Relaxed surfaces of CuPdPt2 (Cmmm)

Miller indices refer to the conventional cell with roughly a = 7.7 Å, b = 5.4 Å, c = 2.7 Å. A slab's termination, or an adsorbate's site, needn't be the most stable one. Unless it was free, the lattice is the bulk crystal's, which may come from another functional.

A (201) slab (4 Cu, 4 Pd and 8 Pt atoms), relaxed in r2SCAN:
16
Lattice="5.4173 0 0 -2.7086 4.7387 0 0 0 20.9848" pbc="T T F"
Pd 2.709 0.068 7.086
Cu 0 0.093 7.233
Pt -1.341 2.438 7.178
Pt 1.341 2.438 7.178
Cu 0 1.605 9.377
Pd 2.709 1.593 9.37
Pt -1.353 3.968 9.4
Pt 1.353 3.968 9.4
Pt 1.353 0.78 11.585
Pt 4.065 0.78 11.585
Cu 0 3.143 11.607
Pd 2.709 3.155 11.615
Pt 1.341 2.31 13.806
Pt 4.076 2.31 13.806
Cu 0 4.655 13.752
Pd 2.709 4.68 13.899

A (201) slab with H2O added as an adsorbate (12 Cu, 2 H, 1 O, 12 Pd and 24 Pt atoms), relaxed in r2SCAN with the first 24 atoms held:
51
Lattice="-8.1259 4.7387 0 -8.1259 -4.7387 0 0 0 20.9848" pbc="T T F"
Pd -13.543 0.068 5.836
Pd -8.126 0.068 5.836
Pd -2.709 0.068 5.836
Pt -12.202 -2.301 5.928
Pt -9.467 -2.301 5.928
Pt -6.785 -2.301 5.928
Pt -4.049 -2.301 5.928
Pt -9.494 2.438 5.928
Pt -6.758 2.438 5.928
Cu -8.126 -4.646 5.983
Cu -10.835 0.093 5.983
Cu -5.417 0.093 5.983
Pd -10.835 -3.145 8.12
Cu -8.126 -3.134 8.127
Pd -5.417 -3.145 8.12
Pt -14.896 -0.771 8.15
Pt -12.191 -0.771 8.15
Pt -9.479 -0.771 8.15
Pt -6.773 -0.771 8.15
Pt -4.061 -0.771 8.15
Pt -1.356 -0.771 8.15
Cu -10.835 1.605 8.127
Pd -8.126 1.593 8.12
Cu -5.417 1.605 8.127
Pt -14.901 0.771 10.332
Pt -12.19 0.767 10.332
Pt -9.483 0.777 10.33
Pt -4.07 0.772 10.343
Pt -1.355 0.778 10.329
Pd -10.833 -1.587 10.364
Cu -8.126 -1.602 10.357
Pd -5.419 -1.587 10.373
Pt -6.769 0.768 10.35
Cu -10.838 3.135 10.352
Cu -5.421 3.135 10.352
Pd -8.131 3.151 10.363
Cu -13.547 -0.084 12.508
Cu -8.145 -0.094 12.494
Cu -2.702 -0.095 12.481
Pt -9.475 -2.438 12.561
Pt -6.792 -2.449 12.553
Pt -12.177 2.295 12.554
Pt -9.497 2.302 12.559
Pt -6.765 2.326 12.555
Pt -4.081 2.322 12.556
Pd -10.837 -0.063 12.657
Pd -5.431 -0.053 12.692
Pd -8.138 4.676 12.657
O -5.265 -0.13 15.027
H -4.728 -0.922 15.157
H -4.665 0.612 15.178

A (201) slab with H2O added as an adsorbate (12 Cu, 2 H, 1 O, 12 Pd and 24 Pt atoms), relaxed in r2SCAN with the first 24 atoms held:
51
Lattice="-8.1259 4.7387 0 -8.1259 -4.7387 0 0 0 20.9848" pbc="T T F"
Pd -13.543 0.068 5.836
Pd -8.126 0.068 5.836
Pd -2.709 0.068 5.836
Pt -12.202 -2.301 5.928
Pt -9.467 -2.301 5.928
Pt -6.785 -2.301 5.928
Pt -4.049 -2.301 5.928
Pt -9.494 2.438 5.928
Pt -6.758 2.438 5.928
Cu -8.126 -4.646 5.983
Cu -10.835 0.093 5.983
Cu -5.417 0.093 5.983
Pd -10.835 -3.145 8.12
Cu -8.126 -3.134 8.127
Pd -5.417 -3.145 8.12
Pt -14.896 -0.771 8.15
Pt -12.191 -0.771 8.15
Pt -9.479 -0.771 8.15
Pt -6.773 -0.771 8.15
Pt -4.061 -0.771 8.15
Pt -1.356 -0.771 8.15
Cu -10.835 1.605 8.127
Pd -8.126 1.593 8.12
Cu -5.417 1.605 8.127
Pt -14.904 0.779 10.33
Pt -12.188 0.775 10.331
Pt -9.483 0.773 10.329
Pt -6.768 0.779 10.332
Pd -10.836 -1.589 10.364
Cu -8.124 -1.6 10.351
Pd -5.418 -1.586 10.364
Pt -4.059 0.768 10.354
Pt -1.361 0.769 10.353
Cu -5.42 3.139 10.352
Cu -10.836 3.153 10.382
Pd -8.128 3.153 10.364
Cu -13.55 -0.081 12.505
Cu -8.127 -0.079 12.506
Pt -9.457 -2.406 12.554
Pt -6.788 -2.43 12.561
Cu -2.727 -0.071 12.603
Pt -12.186 2.291 12.552
Pt -9.489 2.294 12.552
Pt -6.761 2.312 12.562
Pt -4.088 2.332 12.552
Pd -10.835 -0.058 12.659
Pd -5.437 -0.059 12.657
Pd -8.118 4.678 12.655
O -2.637 -0.037 14.817
H -2.161 0.797 14.944
H -2.004 -0.733 15.042

A (201) slab with NH3 added as an adsorbate (12 Cu, 3 H, 1 N, 12 Pd and 24 Pt atoms), relaxed in r2SCAN with the first 24 atoms held:
52
Lattice="-8.1259 4.7387 0 -8.1259 -4.7387 0 0 0 20.9848" pbc="T T F"
Pd -13.543 0.068 5.836
Pd -8.126 0.068 5.836
Pd -2.709 0.068 5.836
Pt -12.202 -2.301 5.928
Pt -9.467 -2.301 5.928
Pt -6.785 -2.301 5.928
Pt -4.049 -2.301 5.928
Pt -9.494 2.438 5.928
Pt -6.758 2.438 5.928
Cu -8.126 -4.646 5.983
Cu -10.835 0.093 5.983
Cu -5.417 0.093 5.983
Pd -10.835 -3.145 8.12
Cu -8.126 -3.134 8.127
Pd -5.417 -3.145 8.12
Pt -14.896 -0.771 8.15
Pt -12.191 -0.771 8.15
Pt -9.479 -0.771 8.15
Pt -6.773 -0.771 8.15
Pt -4.061 -0.771 8.15
Pt -1.356 -0.771 8.15
Cu -10.835 1.605 8.127
Pd -8.126 1.593 8.12
Cu -5.417 1.605 8.127
Pt -14.9 0.766 10.332
Pt -12.187 0.765 10.332
Pt -9.481 0.774 10.329
Pt -1.354 0.774 10.329
Pd -10.833 -1.591 10.365
Cu -8.125 -1.608 10.353
Pd -5.417 -1.588 10.383
Pt -6.764 0.763 10.355
Pt -4.071 0.764 10.353
Cu -10.836 3.131 10.353
Pd -8.128 3.147 10.365
Cu -5.418 3.13 10.35
Cu -13.544 -0.09 12.507
Cu -8.145 -0.103 12.481
Cu -2.692 -0.104 12.48
Pt -6.79 -2.456 12.554
Pt -9.471 -2.445 12.563
Pt -12.172 2.282 12.555
Pt -9.491 2.294 12.563
Pt -6.761 2.323 12.557
Pt -4.075 2.323 12.556
Pd -10.828 -0.07 12.661
Pd -5.418 -0.061 12.734
Pd -8.134 4.669 12.661
N -5.404 -0.117 14.887
H -5.406 -1.077 15.209
H -6.224 0.359 15.244
H -4.576 0.353 15.232

A (201) slab with NH3 added as an adsorbate (12 Cu, 3 H, 1 N, 12 Pd and 24 Pt atoms), relaxed in r2SCAN with the first 24 atoms held:
52
Lattice="-8.1259 4.7387 0 -8.1259 -4.7387 0 0 0 20.9848" pbc="T T F"
Pd -13.543 0.068 5.836
Pd -8.126 0.068 5.836
Pd -2.709 0.068 5.836
Pt -12.202 -2.301 5.928
Pt -9.467 -2.301 5.928
Pt -6.785 -2.301 5.928
Pt -4.049 -2.301 5.928
Pt -9.494 2.438 5.928
Pt -6.758 2.438 5.928
Cu -8.126 -4.646 5.983
Cu -10.835 0.093 5.983
Cu -5.417 0.093 5.983
Pd -10.835 -3.145 8.12
Cu -8.126 -3.134 8.127
Pd -5.417 -3.145 8.12
Pt -14.896 -0.771 8.15
Pt -12.191 -0.771 8.15
Pt -9.479 -0.771 8.15
Pt -6.773 -0.771 8.15
Pt -4.061 -0.771 8.15
Pt -1.356 -0.771 8.15
Cu -10.835 1.605 8.127
Pd -8.126 1.593 8.12
Cu -5.417 1.605 8.127
Pt -12.19 0.778 10.336
Pt -9.48 0.781 10.328
Pt -6.765 0.777 10.334
Pt -4.06 0.778 10.332
Pt -1.348 0.78 10.333
Cu -10.824 3.145 10.348
Pt -6.778 -3.921 10.364
Pd -10.832 -1.583 10.36
Cu -8.113 -1.6 10.383
Pd -5.427 -1.586 10.384
Cu -5.417 3.148 10.353
Pd -8.115 3.159 10.362
Cu -13.521 -0.103 12.489
Cu -8.121 -0.072 12.475
Cu -2.69 -0.082 12.506
Pt -12.125 2.326 12.547
Pt -9.476 -2.439 12.558
Pd -5.382 -0.039 12.649
Pt -9.47 2.304 12.565
Pt -6.742 2.308 12.562
Pt -4.061 2.318 12.565
Pd -8.124 4.661 12.646
Pt -6.74 -2.455 12.663
Pd -10.818 -0.06 12.651
N -6.801 -2.267 14.804
H -7.131 -1.351 15.087
H -7.425 -2.975 15.174
H -5.865 -2.411 15.169

A (110) slab (2 Cu, 2 Pd and 4 Pt atoms), relaxed in r2SCAN with the first 4 atoms held:
8
Lattice="2.7386 0 0 0 4.7215 0 0 0 20.9357" pbc="T T F"
Pt 1.369 2.299 5.88
Cu 0 4.673 5.915
Pt 1.369 0.807 8.109
Pd 0 3.168 8.109
Cu 0 1.652 10.318
Pt 1.369 4.027 10.294
Pd 0 0.16 12.538
Pt 1.369 2.502 12.47

A (110) slab with H2O added as an adsorbate (8 Cu, 2 H, 1 O, 8 Pd and 16 Pt atoms), relaxed in r2SCAN with the first 16 atoms held:
35
Lattice="5.4772 4.7215 0 -5.4772 4.7215 0 0 0 20.9357" pbc="T T F"
Pd 0 0.109 5.874
Pt -1.369 2.446 5.942
Pt 1.369 2.446 5.942
Pd -2.739 4.83 5.874
Pd 0 4.83 5.874
Pd 2.739 4.83 5.874
Pt -1.369 7.167 5.942
Pt 1.369 7.167 5.942
Cu 0 1.614 8.109
Pt -4.108 3.974 8.109
Pt -1.369 3.974 8.109
Pt 1.369 3.974 8.109
Pt 4.108 3.974 8.109
Cu -2.739 6.335 8.109
Cu 0 6.335 8.109
Cu 2.739 6.335 8.109
Pd -2.739 3.12 10.326
Pd -0.004 3.113 10.301
Pd 2.737 3.118 10.304
Pt -4.104 5.475 10.31
Pt -1.376 5.475 10.308
Pt 1.368 5.481 10.277
Pt 4.108 5.477 10.276
Pd 0.004 7.834 10.304
Pt -1.361 2.21 12.524
Pt 1.367 2.289 12.529
Cu 0.011 4.621 12.473
Cu 2.74 4.626 12.501
Pt 1.359 6.925 12.527
Pt -1.373 7.003 12.529
Cu -0.016 9.343 12.483
Cu -2.771 4.62 12.558
O -2.602 4.582 14.73
H -2.019 3.829 14.906
H -2.053 5.37 14.852

A (110) slab with H2O added as an adsorbate (8 Cu, 2 H, 1 O, 8 Pd and 16 Pt atoms), relaxed in r2SCAN with the first 16 atoms held:
35
Lattice="5.4772 4.7215 0 -5.4772 4.7215 0 0 0 20.9357" pbc="T T F"
Pd 0 0.109 5.874
Pt -1.369 2.446 5.942
Pt 1.369 2.446 5.942
Pd -2.739 4.83 5.874
Pd 0 4.83 5.874
Pd 2.739 4.83 5.874
Pt -1.369 7.167 5.942
Pt 1.369 7.167 5.942
Cu 0 1.614 8.109
Pt -4.108 3.974 8.109
Pt -1.369 3.974 8.109
Pt 1.369 3.974 8.109
Pt 4.108 3.974 8.109
Cu -2.739 6.335 8.109
Cu 0 6.335 8.109
Cu 2.739 6.335 8.109
Pd -2.741 3.124 10.321
Pd 0.004 3.129 10.302
Pd 2.735 3.129 10.302
Pt -4.108 5.489 10.286
Pt -1.366 5.488 10.282
Pt 1.369 5.511 10.311
Pt 4.105 5.488 10.282
Pd 0.002 7.845 10.321
Pt 1.369 2.244 12.534
Pt -1.352 2.251 12.528
Cu -2.723 4.643 12.468
Cu -0.024 4.612 12.49
Cu 2.762 4.612 12.49
Pt -1.387 6.972 12.528
Cu -0.016 9.364 12.468
Pt 1.369 6.913 12.583
O 1.369 7.367 14.923
H -3.34 3.228 14.998
H 0.601 7.949 14.998

A (110) slab with NH3 added as an adsorbate (8 Cu, 3 H, 1 N, 8 Pd and 16 Pt atoms), relaxed in r2SCAN with the first 16 atoms held:
36
Lattice="5.4772 4.7215 0 -5.4772 4.7215 0 0 0 20.9357" pbc="T T F"
Pd 0 0.109 5.874
Pt -1.369 2.446 5.942
Pt 1.369 2.446 5.942
Pd -2.739 4.83 5.874
Pd 0 4.83 5.874
Pd 2.739 4.83 5.874
Pt -1.369 7.167 5.942
Pt 1.369 7.167 5.942
Cu 0 1.614 8.109
Pt -4.108 3.974 8.109
Pt -1.369 3.974 8.109
Pt 1.369 3.974 8.109
Pt 4.108 3.974 8.109
Cu -2.739 6.335 8.109
Cu 0 6.335 8.109
Cu 2.739 6.335 8.109
Pd -2.745 3.124 10.334
Pd 0.004 3.131 10.298
Pd 2.734 3.131 10.298
Pt -4.108 5.491 10.29
Pt -1.367 5.489 10.284
Pt 1.369 5.515 10.316
Pt 4.105 5.489 10.284
Pd 0.007 7.846 10.334
Pt -1.34 2.273 12.53
Pt 1.369 2.273 12.535
Cu -0.026 4.633 12.472
Cu 2.764 4.633 12.472
Cu -2.722 4.665 12.477
Pt -1.398 6.994 12.53
Cu -0.016 9.386 12.477
Pt 1.369 6.972 12.625
N 1.369 7.138 14.769
H -3.279 2.91 15.078
H 0.54 7.632 15.078
H 1.369 6.205 15.161

A (110) slab with NH3 added as an adsorbate (8 Cu, 3 H, 1 N, 8 Pd and 16 Pt atoms), relaxed in r2SCAN with the first 16 atoms held:
36
Lattice="5.4772 4.7215 0 -5.4772 4.7215 0 0 0 20.9357" pbc="T T F"
Pt -1.369 2.299 5.88
Pt 1.369 2.299 5.88
Cu -2.739 4.673 5.915
Cu 0 4.673 5.915
Cu 2.739 4.673 5.915
Pt -1.369 7.021 5.88
Pt 1.369 7.021 5.88
Cu 0 9.395 5.915
Pd -2.739 3.168 8.109
Pd 0 3.168 8.109
Pd 2.739 3.168 8.109
Pt -4.108 5.528 8.109
Pt -1.369 5.528 8.109
Pt 1.369 5.528 8.109
Pt 4.108 5.528 8.109
Pd 0 7.889 8.109
Cu 0 1.642 10.329
Pt -4.12 4.04 10.308
Pt -1.37 4.026 10.286
Pt 1.37 4.026 10.286
Pt 4.12 4.04 10.308
Cu -2.738 6.376 10.311
Cu 0 6.373 10.318
Cu 2.738 6.376 10.311
Pt -1.373 2.485 12.463
Pt 1.374 2.485 12.463
Pd -2.722 4.863 12.523
Pd 0 4.86 12.542
Pd 2.722 4.863 12.524
Pt -1.377 7.188 12.47
Pt 1.378 7.188 12.47
Pd 0 0.112 12.616
N 0.001 0.245 14.789
H -0.024 1.21 15.096
H -4.637 4.518 15.134
H 4.664 4.475 15.138

A (110) slab with NH3 added as an adsorbate (8 Cu, 3 H, 1 N, 8 Pd and 16 Pt atoms), relaxed in r2SCAN with the first 16 atoms held:
36
Lattice="5.4772 4.7215 0 -5.4772 4.7215 0 0 0 20.9357" pbc="T T F"
Pd 0 0.109 5.874
Pt -1.369 2.446 5.942
Pt 1.369 2.446 5.942
Pd -2.739 4.83 5.874
Pd 0 4.83 5.874
Pd 2.739 4.83 5.874
Pt -1.369 7.167 5.942
Pt 1.369 7.167 5.942
Cu 0 1.614 8.109
Pt -4.108 3.974 8.109
Pt -1.369 3.974 8.109
Pt 1.369 3.974 8.109
Pt 4.108 3.974 8.109
Cu -2.739 6.335 8.109
Cu 0 6.335 8.109
Cu 2.739 6.335 8.109
Pd -2.739 3.12 10.336
Pd -0.005 3.109 10.3
Pd 2.739 3.119 10.302
Pt -4.099 5.472 10.318
Pt -1.378 5.472 10.318
Pt 1.368 5.478 10.271
Pt 4.109 5.478 10.271
Pd 0.005 7.831 10.3
Pt -1.358 2.193 12.523
Pt 1.37 2.304 12.528
Cu 0.022 4.621 12.469
Cu 2.739 4.627 12.506
Pt 1.358 6.914 12.523
Pt -1.37 7.025 12.528
Cu -0.022 9.342 12.469
Cu -2.739 4.623 12.599
N -2.739 4.56 14.647
H -2.739 3.606 14.993
H -3.562 5.041 14.995
H -1.916 5.041 14.995
